Relaxed structures: P63/mmc Ho(0001) on Fm-3m SrS(100)

5 cells of Ho(0001) on 3 of SrS(100), with [1-100] along [001]; the film is strained by +0.6% and −3.2% in the plane and +1.1% along its normal. The learned potential PET-MAD placed the film on the substrate, for up to three pairs of terminations. DFT then relaxed up to 6 Å on each side of the interface, with the rest of the substrate held and the rest of the film rigid, and the same atoms of each slab alone.

The interface (Ho25S18Sr18), relaxed in r2SCAN+rVV10:
61
Lattice="4.2603 4.2603 0 -8.5205 4.2603 0 0 0 43.2" pbc="T T F"
S 0.004 0.003 6.72
S -4.257 4.264 6.72
S 0.004 4.264 6.72
Sr -2.126 2.133 6.766
Sr -6.387 6.393 6.766
Sr -2.126 6.393 6.766
Sr 0.005 0.004 9.708
S -2.127 2.134 9.723
S 2.133 2.134 9.723
Sr -4.255 4.264 9.708
Sr 0.005 4.264 9.708
S -2.127 6.395 9.723
S 0 0 12.73
Sr -2.13 2.13 12.73
Sr 2.13 2.13 12.73
S -4.26 4.26 12.73
S 0 4.26 12.73
Sr -2.13 6.39 12.73
Sr 0 0 15.742
S -2.13 2.13 15.742
S 2.13 2.13 15.742
Sr -4.26 4.26 15.742
Sr 0 4.26 15.742
S -2.13 6.39 15.742
S -8.51 4.265 18.701
Sr -2.132 2.138 18.759
S -4.252 4.259 18.785
S 0.004 4.261 18.787
Sr -6.379 6.396 18.754
Sr -2.115 6.383 18.759
Sr -8.49 4.281 21.595
S -2.064 2.073 21.79
Sr -4.208 4.226 21.827
Sr -0.027 4.299 21.832
S -6.362 6.406 21.796
S -2.175 6.451 21.786
Ho -1.666 1.573 24.506
Ho -2.672 6.835 24.505
Ho -6.314 6.445 24.561
Ho -3.993 3.858 25.493
Ho -0.372 4.508 25.494
Ho -7.938 4.838 27.331
Ho -2.009 3.003 27.871
Ho 1.506 3.929 27.901
Ho -4.583 5.765 27.886
Ho -1.246 6.497 27.864
Ho -1.393 1.144 30.568
Ho -3.95 3.7 30.568
Ho -0.541 4.553 30.568
Ho -6.506 6.257 30.568
Ho -3.098 7.109 30.568
Ho -1.991 3.096 33.477
Ho 1.418 3.948 33.477
Ho -7.955 4.8 33.477
Ho -4.547 5.652 33.477
Ho -1.138 6.505 33.477
Ho -1.383 1.139 36.262
Ho -3.94 3.695 36.262
Ho -0.532 4.547 36.262
Ho -6.496 6.252 36.262
Ho -3.088 7.104 36.262

The strained slab of P63/mmc Ho(0001) alone (Ho25), relaxed in r2SCAN+rVV10:
25
Lattice="4.2603 4.2603 0 -8.5205 4.2603 0 0 0 25.6" pbc="T T F"
Ho -1.338 1.202 7.249
Ho -3.894 3.76 7.248
Ho -0.485 4.612 7.263
Ho -6.45 6.317 7.256
Ho -3.04 7.168 7.255
Ho -1.952 3.142 9.994
Ho 1.457 3.994 9.998
Ho -7.916 4.847 9.995
Ho -4.507 5.698 9.995
Ho -1.1 6.551 9.998
Ho -1.353 1.178 12.81
Ho -3.91 3.734 12.81
Ho -0.501 4.586 12.81
Ho -6.466 6.29 12.81
Ho -3.058 7.142 12.81
Ho -1.951 3.13 15.719
Ho 1.458 3.982 15.719
Ho -7.915 4.834 15.719
Ho -4.507 5.686 15.719
Ho -1.098 6.538 15.719
Ho -1.343 1.173 18.504
Ho -3.9 3.729 18.504
Ho -0.491 4.581 18.504
Ho -6.456 6.285 18.504
Ho -3.048 7.137 18.504
